Relaxed structures: Fm-3m Cs2PbCl6(110) on Fm-3m Cs2SnCl6(110)

1 cell of Cs2PbCl6(110) on 1 of Cs2SnCl6(110), with [1-10] along [1-10]; the film is strained by −0.9% and −0.9% in the plane and +0.9% along its normal. The learned potential PET-MAD placed the film on the substrate, for up to three pairs of terminations. DFT then relaxed up to 6 Å on each side of the interface, with the rest of the substrate held and the rest of the film rigid, and the same atoms of each slab alone.

The interface (60 Cl, 20 Cs, 5 Pb and 5 Sn atoms), relaxed in r2SCAN+rVV10:
90
Lattice="7.2744 0 0 0 10.2876 0 0 0 50.4" pbc="T T F"
Cl 5.512 0.003 6.911
Cl 1.758 10.284 6.912
Cl 0.001 2.454 8.638
Cl 7.268 7.829 8.632
Sn 7.272 10.285 8.573
Cs 3.639 2.467 8.675
Cs 3.639 7.818 8.665
Cl 1.714 10.283 10.362
Cl 5.558 10.285 10.362
Cl 1.918 5.147 10.52
Cl 5.355 5.141 10.518
Cs 0.002 2.559 12.262
Cl 3.631 2.695 12.273
Sn 3.638 5.145 12.278
Cl 3.639 7.597 12.274
Cs 0.002 7.729 12.262
Cl 1.904 5.144 14.009
Cl 5.371 5.144 14.009
Cl 1.734 0 14.179
Cl 5.541 0 14.179
Sn 0 0 15.913
Cl 0 2.452 15.913
Cs 3.637 2.572 15.913
Cs 3.637 7.716 15.913
Cl 0 7.836 15.913
Cl 1.734 0 17.646
Cl 5.541 0 17.646
Cl 1.904 5.144 17.816
Cl 5.371 5.144 17.816
Cs 0.001 2.565 19.564
Cl 3.637 2.69 19.556
Sn 3.637 5.141 19.553
Cl 3.637 7.593 19.56
Cs 0.001 7.717 19.563
Cl 1.904 5.139 21.288
Cl 5.371 5.139 21.288
Cl 1.736 10.281 21.487
Cl 5.54 10.282 21.488
Cl 0.002 2.443 23.223
Cs 3.639 2.57 23.218
Cs 3.639 7.703 23.22
Cl 0.001 7.83 23.221
Sn 0.002 10.28 23.223
Cl 1.735 10.278 24.956
Cl 5.543 10.279 24.957
Cl 1.841 5.134 25.096
Cl 5.439 5.133 25.095
Cs 0.004 2.545 26.897
Cl 3.64 2.591 26.895
Pb 3.641 5.133 26.896
Cs 0.004 7.721 26.896
Cl 3.642 7.674 26.897
Cl 1.847 5.132 28.697
Cl 5.437 5.131 28.696
Cl 1.803 10.274 28.786
Cl 5.481 10.276 28.786
Cl 0.007 2.527 30.589
Cs 3.643 2.572 30.588
Cl 0.004 7.735 30.588
Cs 3.643 7.688 30.588
Pb 0.006 10.275 30.585
Cl 1.799 10.272 32.387
Cl 5.487 10.277 32.386
Cl 1.85 5.131 32.472
Cl 5.436 5.127 32.472
Cs 0.006 2.552 34.28
Cl 3.637 2.602 34.281
Pb 3.643 5.13 34.279
Cs 0.005 7.708 34.278
Cl 3.649 7.658 34.278
Cl 1.849 5.133 36.086
Cl 5.436 5.129 36.086
Cl 1.799 10.271 36.172
Cl 5.487 10.275 36.172
Cl 0.011 2.515 37.977
Cs 3.642 2.564 37.978
Cl -0.001 7.745 37.98
Cs 3.644 7.696 37.979
Pb 0.006 10.274 37.979
Cl 1.777 10.269 39.811
Cl 5.501 10.277 39.807
Cl 1.877 5.128 39.874
Cl 5.406 5.125 39.873
Cs 0.006 2.652 41.6
Cs 0.001 7.602 41.594
Cl 3.632 2.58 41.665
Pb 3.637 5.127 41.742
Cl 3.64 7.673 41.663
Cl 1.794 5.131 43.444
Cl 5.476 5.125 43.441

The strained slab of Fm-3m Cs2PbCl6(110) alone (30 Cl, 10 Cs and 5 Pb atoms), relaxed in r2SCAN+rVV10:
45
Lattice="7.2744 0 0 0 10.2876 0 0 0 32" pbc="T T F"
Cl 1.783 5.125 6.841
Cl 5.494 5.123 6.839
Pb 3.64 5.124 8.531
Cl 3.638 2.575 8.636
Cl 3.641 7.673 8.638
Cs 0.005 2.652 8.702
Cs 0.003 7.595 8.706
Cl 1.876 5.124 10.416
Cl 5.407 5.122 10.414
Cl 1.788 10.267 10.487
Cl 5.498 10.27 10.489
Cl 0.009 2.52 12.314
Cs 3.644 2.582 12.294
Cl 0.004 7.731 12.315
Cs 3.645 7.666 12.295
Pb 0.008 10.269 12.31
Cl 1.801 10.268 14.108
Cl 5.489 10.272 14.108
Cl 1.852 5.127 14.193
Cl 5.438 5.123 14.193
Cs 0.009 2.547 16.001
Cl 3.639 2.597 16.002
Pb 3.645 5.125 16.001
Cs 0.007 7.703 16
Cl 3.651 7.654 15.999
Cl 1.852 5.128 17.808
Cl 5.438 5.124 17.808
Cl 1.801 10.266 17.893
Cl 5.489 10.271 17.893
Cl 0.014 2.51 19.699
Cs 3.644 2.559 19.699
Cl 0.002 7.741 19.702
Cs 3.646 7.691 19.701
Pb 0.008 10.269 19.7
Cl 1.779 10.264 21.532
Cl 5.504 10.272 21.529
Cl 1.88 5.124 21.595
Cl 5.408 5.121 21.595
Cs 0.008 2.648 23.321
Cs 0.004 7.598 23.316
Cl 3.634 2.576 23.386
Cl 3.642 7.669 23.384
Pb 3.639 5.122 23.463
Cl 1.796 5.127 25.166
Cl 5.478 5.12 25.163
